Relaxed point defects in Pb8Zr5Ti3O24 (Pm)

Each is one defect in a periodic cell, named by the atoms that it adds and removes. Nearby atoms may have rearranged, and its site needn't be the most stable one. Unless it was free, the lattice is the bulk crystal's, which may come from another functional.

Cu in place of one Zr atom (CuO48Pb16Ti6Zr9, atomic moments summing to 1 μB), loosely relaxed in r2SCAN:
80
Lattice="8.1863 -8.0968 -0.0082 -8.1863 -8.0968 0.0082 -8.0481 0 -8.4191" pbc="T T T"
Pb -8.073 -10.14 -8.35
Pb -8.073 -6.053 -8.351
Pb -7.838 -13.973 -8.27
Pb -3.905 -10.117 -8.33
Pb -3.905 -6.077 -8.33
Pb -7.838 -2.221 -8.27
Pb -12.141 -10.207 -8.217
Pb -12.143 -5.987 -8.218
O -1.718 -10.07 -6.866
O -3.712 -8.097 -6.868
O -1.718 -6.124 -6.865
O -5.744 -14.116 -6.655
O -3.804 -12.206 -6.658
O -9.802 -10.155 -6.672
O -11.974 -8.096 -6.674
O 0.298 -8.098 -6.741
O -9.799 -6.039 -6.671
O -3.804 -3.99 -6.658
O -5.742 -2.079 -6.654
O -7.73 -12.234 -6.59
O -5.689 -10.209 -6.604
O -7.803 -8.099 -6.649
O -5.691 -5.985 -6.605
O -7.729 -3.959 -6.59
Zr -9.944 -12.18 -6.371
Zr -9.937 -8.097 -6.403
Zr -5.832 -8.097 -6.444
Zr -9.944 -4.015 -6.371
Ti -5.831 -12.115 -6.295
Zr -14.05 -8.097 -6.331
Zr -1.726 -8.097 -6.257
Ti -5.831 -4.079 -6.295
O -5.716 -12.152 -4.499
O -5.716 -4.043 -4.5
O -1.649 -12.104 -4.382
O -9.68 -8.097 -4.448
O -5.619 -8.097 -4.444
O 2.479 -8.097 -4.351
O -1.649 -4.089 -4.382
O -1.81 -8.098 -4.347
Pb -4.045 -14.184 -3.957
Pb -4.147 -10.075 -4.032
Pb -8.079 -9.946 -4.001
Pb -8.08 -6.248 -4.001
Pb -4.148 -6.12 -4.032
Pb -4.046 -2.011 -3.958
Pb 0.287 -10.287 -3.932
Pb 0.287 -5.907 -3.932
O -7.702 -8.097 -2.462
O 0.339 -8.097 -2.451
O 4.201 -8.098 -2.482
O -3.883 -12.221 -2.353
O 0.419 -12.142 -2.446
O -5.769 -10.126 -2.37
O 2.321 -10.134 -2.425
O -5.768 -6.068 -2.37
O 2.322 -6.06 -2.424
O 0.419 -4.053 -2.445
O -3.883 -3.972 -2.353
O -1.535 -14.237 -2.324
O -1.544 -10.143 -2.333
O -3.884 -8.097 -2.349
O -1.545 -6.051 -2.334
O -1.534 -1.958 -2.323
Zr -1.833 -12.216 -2.201
Zr -1.846 -8.097 -2.185
Ti 2.144 -8.097 -2.158
Zr -1.833 -3.978 -2.201
Ti -5.905 -12.105 -2.092
Cu -9.647 -8.098 -2.102
Ti -5.864 -8.098 -2.055
Ti -5.905 -4.09 -2.093
O 5.037 -8.098 -1.273
O 2.282 -12.225 -0.316
O -5.855 -8.097 -0.266
O 2.304 -8.098 -0.345
O 2.282 -3.969 -0.316
O -1.608 -12.109 -0.194
O -1.62 -8.096 -0.193
O -1.607 -4.086 -0.194

Cu in place of one Zr atom (CuO48Pb16Ti6Zr9, charge +2, atomic moments summing to 0.9 μB), loosely relaxed in r2SCAN:
80
Lattice="8.1863 -8.0968 -0.0082 -8.1863 -8.0968 0.0082 -8.0481 0 -8.4191" pbc="T T T"
Pb -8.119 -14.272 -8.404
Pb -8.121 -1.926 -8.405
Pb -8.074 -10.307 -8.344
Pb -3.908 -10.139 -8.257
Pb -3.908 -6.059 -8.258
Pb -8.073 -5.89 -8.342
Pb -12.129 -10.214 -8.18
Pb -12.129 -5.983 -8.179
O -12.024 -8.099 -6.898
O -3.754 -8.099 -6.841
O -3.81 -12.115 -6.674
O -5.711 -10.187 -6.67
O -9.922 -10.136 -6.66
O -1.68 -10.112 -6.72
O -9.922 -6.061 -6.66
O -1.68 -6.087 -6.72
O -5.711 -6.011 -6.671
O -3.81 -4.083 -6.674
O -5.67 -14.087 -6.484
O -7.77 -12.095 -6.533
Zr -9.961 -8.098 -6.527
O -7.887 -8.097 -6.471
Zr -5.885 -8.099 -6.481
O 0.318 -8.099 -6.536
O -7.769 -4.104 -6.534
O -5.67 -2.111 -6.485
Ti -5.919 -12.104 -6.36
Ti -5.918 -4.094 -6.361
Zr -9.961 -12.164 -6.331
Zr -14.051 -8.099 -6.317
Zr -1.769 -8.099 -6.284
Zr -9.962 -4.034 -6.331
O -5.759 -12.097 -4.518
O -11.024 -8.099 -4.481
O -5.555 -8.098 -4.497
O -5.759 -4.102 -4.519
O -1.674 -12.161 -4.328
O -1.909 -8.1 -4.33
O 2.6 -8.099 -4.285
O -1.674 -4.036 -4.329
Pb -4.296 -13.962 -4.183
Pb -4.296 -2.236 -4.183
Pb -4.129 -10.028 -4.06
Pb -4.13 -6.169 -4.059
Pb 0.149 -10.317 -3.957
O -9.728 -8.099 -4.012
Pb 0.149 -5.88 -3.957
Pb -7.822 -10.118 -3.88
Pb -7.821 -6.08 -3.88
O -7.601 -8.099 -2.584
O 2.327 -10.104 -2.455
O 2.328 -6.095 -2.454
O 0.393 -12.159 -2.43
O -5.813 -10.154 -2.363
O 0.276 -8.099 -2.447
O -5.813 -6.044 -2.363
O 0.393 -4.039 -2.431
O -3.937 -12.227 -2.322
O -1.616 -10.173 -2.306
O -3.922 -8.099 -2.28
O -1.617 -6.025 -2.307
O -3.937 -3.971 -2.323
O -1.571 -14.326 -2.203
Zr -1.907 -12.246 -2.189
Zr -1.899 -8.099 -2.165
Ti 2.039 -8.099 -2.228
Zr -1.907 -3.952 -2.189
O -1.574 -1.87 -2.203
Cu -9.773 -8.098 -2.111
Ti -5.911 -12.123 -2.012
Ti -5.871 -8.099 -1.988
Ti -5.912 -4.075 -2.011
O 2.362 -8.1 -0.43
O 2.264 -12.14 -0.252
O 6.668 -8.099 -0.318
O 2.264 -4.058 -0.252
O -1.637 -12.138 -0.179
O -6.053 -8.099 -0.206
O -1.678 -8.099 -0.16
O -1.638 -4.06 -0.179
